Relaxed structures: amorphous Hf70Ba30 oxide

A learned potential made each cell by melting and quenching, and DFT then relaxed it at 0 K.

A cell of the glass, with its volume free (Ba11Hf26O63), relaxed in r2SCAN+rVV10:
100
Lattice="11.5544 0 0 0 11.5544 0 0 0 11.5544" pbc="T T T"
O 6.741 2.233 0.079
O 5.35 11.349 0.089
O 3.425 7.634 0.305
O 4.398 3.565 0.666
O 8.639 11.419 0.72
Ba 6.958 4.911 0.917
O 0.684 1.373 1.148
Hf 8.425 9.266 1.065
O 3.759 1.217 1.234
O 9.08 7.36 1.219
Hf 7.835 1.476 1.627
O 0.084 6.511 1.644
O 6.079 7.481 1.568
O 8.69 3.168 1.966
Ba 11.279 3.638 2.023
O 6.78 10.145 2.24
Hf 4.996 11.433 2.193
O 3.968 9.705 2.447
Hf 4.095 2.836 2.574
O 6.06 1.654 2.771
Ba 2.228 7.238 2.849
Hf 10.328 7.443 2.837
O 5.209 4.54 3.016
O 9.171 9.306 3.006
O 2.244 3.324 3.076
Hf 5.551 8.558 3.098
Ba 1.394 11.431 3.088
O 8.478 0.664 3.538
O 3.735 0.848 3.588
O 0.194 8.905 3.632
O 9.171 6.133 3.956
O 4.492 7.223 4.088
Hf 7.916 10.451 4.179
O 0.121 6.532 4.309
O 5.834 10.857 4.391
Ba 7.88 3.281 4.536
O 10.515 3.423 4.494
O 6.978 8.437 4.556
Hf 4.649 5.358 4.774
O 1.166 1.459 4.937
O 2.597 5.24 4.864
O 4.25 3.035 4.974
Hf 5.025 1.017 5.137
Hf 2.157 3.091 5.158
Hf 10.755 5.15 5.367
O 6.535 5.403 5.446
Hf 7.902 6.857 5.399
Hf 0.056 8.36 5.594
O 9.473 8.375 5.809
Ba 10.593 1.038 6.088
O 2.015 8.036 6.074
O 8.349 10.931 6.188
O 6.529 1.717 6.275
O 0.842 4.276 6.35
O 9.004 5.156 6.372
O 0.121 10.126 6.494
O 4.075 0.213 6.571
Hf 2.128 6.136 6.653
O 4.14 6.127 6.755
O 11.305 6.628 6.88
Ba 4.261 9.144 7.127
O 2.527 2.605 7.304
O 7.709 7.215 7.385
Hf 8.739 9.13 7.592
Hf 7.342 0.515 7.656
O 8.702 2.018 7.804
Hf 9.414 6.028 8.144
O 6.937 9.948 8.074
Ba 5.914 4.756 8.206
Hf 3.553 1.18 8.326
Hf 1.11 3.704 8.392
O 2.405 11.029 8.391
O 11.424 2.057 8.507
O 2.092 5.452 8.541
Hf 0.578 10.252 8.479
O 9.961 10.501 8.57
O 10.822 4.61 8.662
O 5.476 0.52 8.854
O 9.633 7.843 8.891
Hf 9.658 2.984 9.211
O 8.423 4.686 9.346
O 4.453 2.904 9.359
O 1.164 8.685 9.365
O 7.925 0.18 9.677
O 4.752 9.176 9.786
Hf 6.274 10.53 10.047
O 0.271 11.302 10.25
O 2.792 1.177 10.299
O 5.532 6.06 10.447
O 1.097 3.58 10.464
Hf 9.739 11.313 10.523
Hf 0.844 1.614 10.824
O 10.129 1.854 10.803
Ba 11.168 7.298 10.832
Ba 3.037 5.226 10.927
Hf 4.81 1.93 11.11
O 7.075 9 11.087
Ba 2.686 10.077 11.077
Hf 5.292 7.783 11.238
O 10.028 9.531 11.41

A cell of the glass, with its volume free (Ba11Hf26O63), relaxed in r2SCAN+rVV10:
100
Lattice="11.5166 0 0 0 11.5166 0 0 0 11.5166" pbc="T T T"
O 3.431 9.963 0.031
O 11.287 7.4 0.174
Hf 1.021 3.677 0.356
Ba 10.297 9.723 0.767
O 10.975 4.768 0.966
Hf 5.189 10.281 1.006
O 6.102 6.098 1.213
O 8.431 7.889 1.532
O 4.502 2.831 1.641
Ba 2.008 0.374 1.705
Hf 6.176 4.075 1.651
Hf 9.922 6.451 1.783
O 7.175 10.423 1.767
O 7.692 2.937 1.862
O 3.294 5.888 1.934
O 1.591 2.998 2.12
O 5.114 8.617 2.452
O 4.386 11.256 2.521
O 11.419 10.84 2.646
Hf 3.025 4.141 2.914
Hf 4.878 6.669 2.946
O 11.078 7.582 2.96
O 8.883 5.468 3.094
Hf 7.258 8.864 3.056
Ba 6.602 0.992 3.378
O 5.131 4.598 3.421
Ba 10.677 3.618 3.792
O 1.418 5.13 3.784
O 6.664 7.026 3.765
O 9.8 1.158 4.211
O 8.869 8.359 4.329
O 1.846 0.461 4.355
Ba 3.532 9.937 4.474
Hf 0.003 11.309 4.513
O 6.885 10.036 4.632
O 3.189 3.71 4.893
O 3.904 6.447 4.925
Hf 10.876 8.032 4.861
Hf 8.136 6.279 4.963
O 6.987 4.629 5.154
O 10.203 6.04 5.183
O 0.731 9.482 5.157
Hf 1.99 5.52 5.612
O 4.825 0.144 5.68
Hf 4.929 4.54 5.66
O 7.476 1.912 5.804
O 9.859 10.548 5.761
Hf 9.305 1.011 6.09
Hf 8.101 9.472 6.148
O 0.771 7.005 6.316
O 7.216 7.518 6.311
O 11.416 1.283 6.367
Ba 2.671 1.656 6.436
O 5.29 2.771 6.521
O 0.523 4.348 6.535
O 9.532 3.114 6.571
O 9.712 8.147 6.805
Hf 7.599 3.715 6.875
Hf 5.973 0.886 6.967
Hf 10.688 5.801 7.147
O 7.797 11.379 7.13
O 3.187 4.942 7.2
O 8.637 5.574 7.174
O 5.901 5.103 7.4
Hf 11.176 2.814 7.786
Ba 4.907 7.59 7.755
Ba 0.521 9.302 8.021
O 7.285 9.09 8.057
Hf 8.362 7.439 8.334
O 2.011 11.448 8.435
O 5.124 11.456 8.574
O 1.462 2.741 8.725
O 7.292 3.166 8.767
O 10.554 7.039 8.788
O 10.502 4.431 8.884
O 10.482 1.377 8.996
O 3.087 8.947 8.951
O 4.39 3.076 9.222
Hf 2.764 4.341 9.176
Hf 5.857 4.595 9.358
O 6.948 6.372 9.523
Hf 3.521 10.77 9.62
O 4.158 5.754 9.667
Ba 7.467 10.744 9.832
Hf 0.801 0.853 9.856
O 8.627 8.342 10.187
O 1.203 5.261 10.292
Hf 10.78 5.984 10.455
O 0.298 10.614 10.473
O 2.789 0.987 10.699
Ba 8.907 3.005 10.994
Hf 4.423 2.224 11.142
O 2.9 3.637 11.193
O 6.086 3.626 11.182
O 6.026 8.811 11.194
O 5.438 0.442 11.316
Ba 2.739 7.456 11.292
O 0.116 2.038 11.419
O 8.943 5.788 11.376
Hf 7.311 7.303 11.372

A cell of the glass, with its volume free (Ba11Hf26O63), relaxed in r2SCAN+rVV10:
100
Lattice="11.5842 0 0 0 11.5842 0 0 0 11.5842" pbc="T T T"
O 5.872 4.799 0.311
O 7.917 0.132 0.496
Ba 7.644 6.892 0.736
Hf 8.071 2.201 0.758
O 0.224 3.364 0.83
Ba 4.224 2.799 0.908
Hf 1.141 5.194 0.863
O 4.725 11.452 0.887
O 9.725 8.275 1.342
O 2.617 9.787 1.26
Hf 9.093 10.222 1.343
O 0.651 7.05 1.445
O 7.149 9.451 1.533
O 6.471 1.83 1.918
Hf 6.376 11.386 1.924
O 11.172 10.351 2.273
O 8.667 3.299 2.443
O 2.267 4.324 2.417
O 1.81 1.126 2.526
Hf 1.689 10.673 2.741
Hf 0.679 2.782 2.782
Hf 11.078 8.033 2.795
O 11.284 4.681 3.037
O 8.619 11.361 3.032
Ba 4.644 8.736 3.052
O 7.916 6.207 3.171
O 5.008 6.13 3.256
O 4.32 2.902 3.639
Hf 9.241 4.777 3.591
O 1.203 8.715 3.583
O 10.746 1.709 3.729
O 5.806 11.28 3.8
Hf 3.74 4.737 3.888
Hf 10.391 11.248 4.024
O 10.459 6.666 4.209
O 3.067 10.317 4.2
O 9.904 9.211 4.328
Ba 6.661 2.265 4.455
O 1.057 3.225 4.75
Hf 6.528 6.199 4.708
O 0.734 11.128 4.714
Hf 0.434 5.268 5.007
O 6.28 8.097 4.976
O 7.849 4.504 5.079
O 2.47 5.506 5.233
Ba 3.044 1.21 5.25
O 10.296 4.263 5.447
O 5.142 4.776 5.455
Hf 1.754 9.271 5.504
Ba 7.399 10.298 5.501
Hf 10.829 2.28 5.725
O 0.691 7.242 5.806
O 10.128 0.228 5.95
Hf 10.258 8.01 5.931
O 3.149 8.185 6.425
O 9.052 2.46 6.624
O 11.522 9.38 6.629
O 0.705 1.692 6.939
Hf 8.675 4.348 7.022
O 6.956 6.002 6.965
O 8.748 8.753 6.985
O 2.173 10.768 6.954
O 9.694 6.285 7.06
Hf 2.202 6.558 7.135
Hf 0.238 11.317 7.117
O 4.577 2.62 7.191
O 0.703 5.038 7.221
Hf 5.342 4.545 7.437
O 6.341 0.274 7.809
Ba 4.533 9.837 7.93
O 3.78 5.688 8.01
O 7.058 3.598 8.107
Hf 7.933 7.374 8.317
Hf 10.997 6.027 8.722
Hf 5.538 1.737 8.844
Ba 2.229 3.25 8.764
O 9.839 4.301 8.822
O 1.146 7.147 8.763
O 6.778 8.816 8.919
O 10.945 11.25 8.868
Ba 8.245 10.873 9.318
O 9.686 7.403 9.445
O 4.925 3.777 9.474
O 4.078 0.708 9.748
O 7.006 6.113 9.684
O 0.115 2.312 9.75
O 3.564 9.205 10.18
Hf 6.799 4.224 10.292
Ba 4.287 6.622 10.422
O 6.815 2.105 10.524
Hf 11.283 0.528 10.609
Hf 10.49 3.569 10.704
O 11.462 5.374 10.681
Ba 0.369 8.625 10.865
O 1.46 11.472 11.076
O 10.148 10.51 11.245
Hf 3.35 10.84 11.18
O 8.58 4.003 11.343
O 2.631 4.994 11.263
O 9.916 1.73 11.562

A cell of the glass, with its volume free (Ba11Hf26O63), relaxed in r2SCAN+rVV10:
100
Lattice="11.4586 0 0 0 11.4586 0 0 0 11.4586" pbc="T T T"
O 4.103 7.833 0.147
O 0.551 6.528 0.307
Ba 7.088 0.55 0.628
O 4.024 1.8 0.975
O 11.086 3.864 1.016
Hf 9.59 9.096 1.095
O 5.786 9.674 1.223
Ba 7.016 5.489 1.388
O 8.125 7.882 1.438
O 4.568 4.299 1.588
Hf 2.519 0.357 1.735
O 2.688 9.859 1.878
Hf 4.191 8.533 1.991
Ba 2.018 5.291 2.094
O 8.356 10.343 2.131
O 6.564 2.414 2.394
O 0.869 0.612 2.683
O 5.741 7.289 2.666
Hf 4.594 2.647 2.835
O 10.708 8.797 2.833
O 9.179 2.187 2.899
Hf 10.311 3.914 2.914
Hf 7.103 8.895 2.922
O 10.805 5.882 3.084
O 3.148 7.327 3.307
O 3.627 0.906 3.377
O 8.474 4.56 3.773
O 5.055 9.24 3.848
O 8.227 7.396 4.002
Ba 9.952 11.387 4.004
Hf 7.62 2.711 4.136
O 3.452 3.667 4.194
Hf 10.24 7.352 4.235
Ba 1.579 9.294 4.193
O 0.011 3.43 4.327
O 5.829 5.41 4.35
Hf 4.766 7.259 4.614
O 7.543 9.976 4.639
O 5.606 2.392 4.687
Ba 1.744 1.945 5.192
Ba 5.351 11.366 5.151
Hf 7.686 5.796 5.3
O 8.167 1.309 5.427
Hf 4.933 4.095 5.595
O 0.44 6.967 5.629
O 9.968 8.938 5.746
O 3.872 5.848 5.892
O 7.182 3.95 6.041
O 6.504 7.35 5.986
O 3.44 8.271 6.011
O 9.442 6.354 6.078
Hf 7.795 9.009 6.349
O 1.656 10.723 6.353
O 10.724 1.016 6.465
Hf 2.122 6.32 6.727
O 1.67 4.307 6.937
Ba 10.573 4.176 6.962
O 5.985 9.668 7.035
Hf 8.843 1.149 7.346
Hf 10.775 7.839 7.343
Hf 3.019 9.582 7.501
O 5.008 3.944 7.585
O 8.191 10.695 7.609
O 1.442 8.047 7.709
O 4.073 11.397 7.724
Hf 0.379 11.432 7.839
O 6.715 1.412 8.07
O 8.716 8.212 8.092
O 8.791 2.911 8.255
Ba 5.189 6.61 8.279
O 10.917 9.602 8.337
Hf 6.841 3.542 8.415
O 7.525 5.459 8.389
O 1.487 1.562 8.461
Hf 6.022 11.056 8.468
O 2.677 5.89 8.621
Hf 2.191 3.881 8.931
O 10.571 6.381 8.853
O 10.075 0.467 8.961
O 1.888 10.446 9.015
O 4.265 8.904 9.059
O 3.651 2.494 9.512
Hf 9.236 10.029 9.454
Hf 3.071 0.574 9.581
O 0.318 3.87 9.585
Hf 8.515 6.767 9.596
O 7.179 10.168 9.963
O 6.166 3.642 10.345
O 6.695 7.459 10.274
Ba 1.793 8.054 10.317
O 4.881 11.203 10.266
O 9.572 8.342 10.616
Hf 5.518 9.017 10.709
O 2.749 4.471 10.876
Hf 10.971 5.19 10.896
O 9.01 5.449 11.03
Ba 11.085 1.551 11.163
Hf 4.359 3.412 11.236
O 1.953 0.561 11.263
O 9.669 10.786 11.336

A cell of the glass, with its volume free (Ba11Hf26O63), relaxed in r2SCAN+rVV10:
100
Lattice="11.4109 0 0 0 11.4109 0 0 0 11.4109" pbc="T T T"
Ba 2.304 2.375 0.045
O 2.314 10.432 0.162
O 7.723 7.604 0.385
O 5.708 0.502 0.646
O 3.023 5.013 0.616
O 8.326 1.346 0.786
Hf 9.547 8.623 0.788
O 0.136 8.776 0.923
O 11.095 2.065 0.988
Hf 5.022 4.785 1.03
O 6.796 3.568 1.246
Hf 8.05 5.715 1.339
Hf 7.554 10.87 1.375
O 9.557 6.926 1.911
O 6.016 9.75 1.926
O 3.351 1.089 2.016
O 0.355 5.147 2.068
O 9.189 4.18 2.242
O 3.309 6.987 2.31
O 9.09 9.94 2.267
O 6.374 5.858 2.4
Ba 0.952 10.979 2.358
Hf 2.349 5.163 2.489
Hf 4.77 11.257 2.546
Hf 8.004 2.475 2.599
O 1.709 3.134 2.613
Hf 11.051 3.273 2.612
O 4.172 4.11 2.905
O 6.933 0.663 3.02
O 3.593 9.831 3.377
O 9.686 1.873 3.479
Hf 3.286 2.338 3.698
Ba 5.899 8.06 3.677
Hf 2.56 8.076 3.777
O 0.831 8.994 4.137
Ba 10.672 6.464 4.188
O 4.71 0.952 4.299
O 1.77 6.077 4.254
O 1.807 1.224 4.446
O 7.327 2.875 4.465
O 11.048 3.602 4.668
Hf 6.64 0.81 5.144
Ba 9.851 10.285 5.238
Ba 5.843 4.838 5.269
O 3.631 7.564 5.333
O 2.925 3.483 5.356
O 6.777 10.239 5.449
O 8.684 5.136 5.634
Hf 9.19 3.071 5.673
Hf 1.013 2.503 5.824
O 8.467 1.092 6.082
O 6.791 7.487 6.119
Ba 2.642 10.47 6.093
O 0.218 0.437 6.23
Hf 2.457 5.819 6.181
O 9.964 7.788 6.349
O 5.944 1.693 6.756
O 1.108 4.478 6.86
Hf 8.41 6.682 6.944
O 10.632 2.714 7.096
O 1.352 7.211 7.09
O 4.061 5.354 7.231
Hf 6.342 9.221 7.29
O 4.641 10.091 7.437
O 8.088 3.305 7.452
O 1.742 1.99 7.685
O 10.71 9.785 7.99
Hf 7.545 1.397 8.089
Ba 4.114 2.949 8.1
Hf 11.16 7.727 8.107
Hf 0.186 0.384 8.205
O 7.436 10.704 8.169
O 7.305 5.719 8.432
O 10.08 5.922 8.366
O 8.127 8.26 8.428
Hf 0.541 3.543 8.58
O 9.474 0.679 8.82
O 1.677 10.658 8.839
Hf 8.741 4.388 9.092
O 5.618 8.258 9.173
Hf 9.072 10.005 9.267
O 5.912 1.324 9.356
Ba 3.451 6.539 9.535
O 1.892 4.416 9.633
O 0.412 1.757 9.73
O 1.182 7.858 9.669
O 8.109 2.559 9.936
O 10.429 3.711 10.007
Hf 7.008 7.09 9.984
Ba 4.426 10.5 9.974
O 10.085 8.354 10.153
Hf 0.85 9.655 10.577
Hf 10.025 1.664 10.731
O 10.676 11.001 10.665
O 8.361 5.346 10.806
O 4.813 3.264 11.038
O 5.61 6.034 10.994
Hf 6.427 2.108 11.127
O 8.144 10.06 11.06
Ba 0.029 5.978 11.16

A cell of the glass, with its volume free (Ba12Hf26O64), relaxed in r2SCAN+rVV10:
102
Lattice="11.4839 0 0 0 11.4839 0 0 0 11.4839" pbc="T T T"
O 2.714 10.89 0.024
O 9.319 5.526 0.274
O 9.533 9.998 0.422
O 1.68 8.314 0.538
O 5.065 1.359 0.711
Ba 2.611 2.084 0.797
O 6.321 8.396 0.779
O 1.372 4.311 0.982
O 3.966 5.085 1.013
Hf 10.836 4.699 1.268
Hf 2.106 6.212 1.338
Hf 5.416 6.636 1.327
Ba 9.205 1.33 1.636
O 7.127 11.131 1.632
O 6.81 5.233 1.675
Hf 2.738 9.638 1.751
O 3.726 7.755 1.941
O 0.196 6.387 2.072
O 1.361 11.115 2.252
Hf 5.585 0.616 2.462
O 10.137 3.548 2.632
Ba 10.776 9.102 2.636
O 4.395 10.326 2.804
O 6.451 2.227 3.288
O 2.612 5.873 3.349
Ba 7.098 9.06 3.338
O 3.771 1.148 3.649
O 1.246 2.585 3.556
O 5.514 6.833 3.568
O 2.086 8.815 3.58
Ba 4.385 3.879 3.769
Hf 1.658 0.699 3.888
Ba 8.103 5.042 3.944
O 9.261 7.36 4
Hf 3.63 7.501 3.957
O 8.966 2.066 4.324
O 9.061 10.182 4.441
Hf 10.867 2.749 4.46
O 6.246 11.381 4.458
O 11.272 0.62 4.612
Ba 0.472 6.622 4.619
O 10.53 4.647 4.937
Hf 4.317 10.977 5.038
Hf 7.271 1.535 5.156
O 4.395 8.941 5.413
O 11.138 9.067 5.5
O 2.405 0.003 5.638
O 3.794 6.264 5.827
Hf 9.297 8.18 5.844
O 7.23 8.423 5.887
Hf 10.024 11.021 5.975
O 6.059 2.876 6.095
O 6.697 5.618 6.195
Hf 5.687 7.289 6.284
O 11.441 2.697 6.497
O 8.411 0.658 6.59
O 4.968 0.362 6.727
O 1.167 5.261 6.75
O 8.802 3.718 6.95
O 9.935 6.591 6.909
O 2.976 2.845 7.036
Hf 10.639 4.676 6.983
Ba 1.71 9.31 6.96
Hf 3.034 5.004 7.232
O 9.32 9.618 7.315
O 11.37 0.046 7.488
Hf 1.323 1.448 7.498
Hf 4.838 2.151 7.663
Hf 7.048 4.294 7.674
Ba 7.02 10.35 7.868
O 4.876 4.348 8.196
O 5.631 7.662 8.161
O 2.351 11.43 8.49
O 6.725 2.383 8.594
O 2.945 6.122 8.834
Ba 9.434 2.107 8.944
O 10.883 4.578 8.961
O 0.759 2.111 9.24
O 0.605 8.595 9.192
O 7.913 5 9.285
O 3.53 8.957 9.291
O 4.618 1.212 9.455
Ba 9.751 7.115 9.58
Hf 3.718 10.889 9.841
O 7.58 8.631 9.914
Hf 2.074 7.627 10.067
Hf 5.531 8.135 10.095
O 2.807 3.672 10.161
Hf 0.798 3.969 10.241
Ba 0.032 10.785 10.16
O 7.762 0.246 10.284
Hf 4.267 5.007 10.306
O 5.551 10.191 10.402
Hf 6.313 1.756 10.605
O 5.674 3.672 10.77
O 1.025 6.036 10.77
O 6.092 6.199 10.796
O 3.901 7.056 11.023
Hf 7.518 4.705 11.289
O 7.958 2.724 11.396
O 10.942 3.058 11.419
Hf 7.606 10.026 11.39
